BeZn3TeS3 (Imm2)

BeZn3TeS3 was derived from BeZn3Te4 (P-43m; itself a constructed crystal) by replacing 75% of the Te by S in an ordered pattern, then rearranging the S and Te atoms into a pattern of space group Cm.

The geometry is from r2SCAN (VASP, 450 eV cutoff) under symmetry constraints. Single-point runs followed with the hybrid HSE06 (VASP).

Computing times, on virtual CPUs of a shared Intel Xeon server
Method | k-points | One run
r2SCAN (VASP) | 4×4×4 | not given
mBEEF (VASP) | 4×4×4 | not given
rSCAN (GPAW) | 4×4×4 | 37 min on 8 CPUs
HSE06 (VASP) | 2×2×2 | not given
r2SCAN0 (VASP) | 2×2×2 | not given
One run is the wall time to compute the 16-atom cell from scratch, at fixed geometry with those k-points, plus any analysis of its bands, orbitals and charges, which differs between methods.

Spin-orbit coupling is left out of the properties listed below, though the crystal holds Te. The formation energy's elemental references include the S8 molecule. Optical values are for the mean permittivity over polarisations, from direct transitions, broadened by 0.1 eV or more, and lack excitons, local fields and phonons. They have a k-mesh of their own (6×6×6), which can leave them a few per cent off. For HSE06 they come from the transitions of r2SCAN, all moved by the difference between the direct gaps, which can jump by a few tenths of an eV where that gap changes its k-point or its bands. The onset of absorption is not the band gap. In tests on known crystals, it was typically 23% too low in PBEsol and 8% too low in r2SCAN, but 9% too high with the hybrid HSE06.

The crystal is orthorhombic (Imm2). Its primitive cell in fractional coordinates:
a, b, c = 7.711, 7.711, 7.711 Å; α, β, γ = 120.1°, 90.1°, 119.79°
Be 0.9991 0 0.9991
Be 0.5177 0 0.5177
Zn 0.9899 0.4814 0.9749
Zn 0.4936 0.5186 0.5086
Zn 0.0183 0.5 0.5183
Zn 0.4973 0.5 0.9973
Zn 0.4936 0.985 0.9749
Zn 0.9899 0.015 0.5086
S 0.1196 0.7654 0.885
S 0.6179 0.7643 0.3822
S 0.1188 0.2362 0.8826
S 0.6464 0.7638 0.8826
S 0.1196 0.2346 0.3543
S 0.6179 0.2357 0.8536
Te 0.6195 0.2393 0.3801
Te 0.1408 0.7607 0.3801

Property | r2SCAN | HSE06
Band gap (eV) | 1.70 | 2.20
Formation energy (eV/atom) | −0.829 | n/a
Volume per atom (Å³) | 20.28 | n/a
Onset of strong absorption (10 per μm), in eV | 3.74 | 4.13

In r2SCAN the gap is direct in this ordered cell; the valence edge is mainly Te p; the conduction edge is mainly Zn s and S s. r2SCAN0 typically makes a semiconductor's gap 0.7 eV too wide. The hybrid r2SCAN0 in the program VASP disagrees on the band gap, giving 3.15 eV. All-electron LDA in the program Elk disagrees on the band gap, giving 1.07 eV.

At 0 K, the machine-learned potential PET-MAD-S 1.6 finds no imaginary vibration at the zone centre. In r2SCAN another ordering, of space group R3m, lies 10 meV/atom lower.